Relaxed point defects in Ni5Ge2 (P63cm)

Each is one defect in a periodic cell, named by the atoms that it adds and removes. Nearby atoms may have rearranged, and its site needn't be the most stable one. Unless it was free, the lattice is the bulk crystal's, which may come from another functional.

One interstitial Al atom (AlGe36Ni90), relaxed in PBEsol with the lattice free:
127
Lattice="-10.114 -5.8393 0 10.114 -5.8393 0 0 0 12.2431" pbc="T T T"
Ni -3.357 -5.838 0.019
Ni 3.363 -5.831 0.019
Ni -0.003 -0.015 0.019
Ge 1.057 -9.784 0.888
Ge -2.252 -7.756 0.895
Ge 4.486 -7.703 0.888
Ge -5.541 -5.875 0.888
Ge 7.898 -5.852 0.895
Ge 1.152 -5.809 0.939
Ge -2.233 -3.934 0.939
Ge 4.471 -3.915 0.895
Ge 1.084 -1.94 0.939
Ni -6.742 -3.894 1.582
Ni 6.744 -3.894 1.716
Ni 0.001 -7.778 1.776
Ni 0.001 -3.894 1.838
Ni -3.362 -1.953 1.776
Ni 3.364 -1.952 1.776
Ni -0.952 -10.074 2.143
Ni -4.285 -7.469 2.143
Ni 5.239 -5.819 2.143
Ni 2.456 -7.466 2.187
Ni -8.248 -5.821 2.187
Ni -1.509 -5.838 2.168
Ni -4.32 -4.235 2.187
Ni 2.439 -4.23 2.168
Ni -0.928 -1.615 2.168
Ni 1.197 -9.481 3.27
Ni -2.107 -8.012 3.279
Ni 4.679 -7.976 3.27
Ni -5.873 -5.905 3.27
Ni 0.874 -5.843 3.321
Ni 7.603 -5.85 3.279
Ni -2.123 -3.676 3.321
Ni 4.62 -3.661 3.279
Ni 1.252 -2.164 3.321
Ge -10.108 -5.837 3.655
Ge -3.376 -5.839 3.655
Ge 3.373 -5.847 3.655
Ge -6.742 -3.894 4.001
Ge -0.005 -7.76 4.341
Ge 6.744 -3.894 4.291
Ge -3.344 -1.956 4.341
Ge 3.352 -1.966 4.341
Ge 0.001 -3.894 4.37
Ni -1.097 -9.905 4.633
Ni -4.359 -7.679 4.633
Ni 5.458 -5.778 4.633
Ni 2.423 -7.701 4.692
Ni -1.305 -5.827 4.673
Ni -8.027 -5.733 4.692
Ni -4.507 -4.088 4.692
Ni 2.327 -4.059 4.673
Ni -1.019 -1.797 4.673
Ni 0.984 -9.395 5.809
Ni 4.859 -7.835 5.809
Ni -5.841 -6.132 5.809
Ni -2.101 -7.978 5.855
Ni 7.63 -5.872 5.855
Ni 0.881 -5.846 5.871
Ni -2.13 -3.68 5.871
Ni 4.588 -3.673 5.855
Ni 1.251 -2.156 5.871
Ni 0.011 -11.669 6.165
Ni 3.377 -5.855 6.165
Ni -3.386 -5.838 6.165
Ni -6.742 -3.894 6.372
Ge -1.123 -9.753 7.032
Ge -4.478 -7.778 7.032
Ge 2.146 -7.721 7.034
Ge -7.872 -5.963 7.034
Ge -1.153 -5.843 7.04
Ge 5.603 -5.831 7.032
Ge 2.265 -3.919 7.04
Ge -4.386 -3.839 7.034
Ge -1.11 -1.921 7.04
Ni 0.001 -3.894 7.904
Ni 6.744 -3.894 7.885
Ni -0.02 -7.792 7.956
Ni 6.75 -7.766 7.956
Ni 3.387 -1.964 7.956
Ni 1.032 -10.097 8.193
Ni 4.228 -7.526 8.193
Ni -5.258 -5.739 8.193
Ni -2.448 -7.454 8.263
Ni 1.501 -5.831 8.292
Ni 8.256 -5.834 8.263
Ni -2.426 -4.226 8.292
Ni 4.308 -4.235 8.263
Ni 0.928 -1.627 8.292
Ge -6.742 -3.894 8.73
Ni -1.234 -9.516 9.406
Ni -4.628 -7.992 9.406
Ni 5.864 -5.854 9.406
Ni -0.87 -5.843 9.432
Ni 2.124 -3.674 9.432
Ni -1.251 -2.166 9.432
Ni 2.13 -7.959 9.543
Ni -7.658 -5.857 9.543
Ni -4.584 -3.706 9.543
Ge 0.004 -11.669 9.751
Ge -3.382 -5.843 9.751
Ge 3.38 -5.849 9.751
Ge 6.744 -3.894 10.433
Ge -0.013 -7.782 10.495
Ge 6.755 -7.777 10.495
Ge 0.001 -3.894 10.464
Ge 3.375 -1.963 10.495
Ni 1.043 -9.887 10.768
Ni -2.348 -7.645 10.762
Ni 4.404 -7.64 10.768
Ni -5.445 -5.834 10.768
Ni 1.298 -5.793 10.8
Ni 8.041 -5.824 10.762
Ni -2.292 -4.068 10.8
Ni 4.424 -4.053 10.762
Ni 0.997 -1.821 10.8
Al -6.742 -3.894 11.308
Ni -1.261 -9.531 11.979
Ni -4.6 -8.008 11.979
Ni -0.874 -5.898 12.005
Ni 5.864 -5.822 11.979
Ni 2.174 -3.65 12.005
Ni -1.297 -2.135 12.005
Ni 1.942 -7.902 12.066
Ni -7.613 -6.049 12.066
Ni -4.44 -3.571 12.066
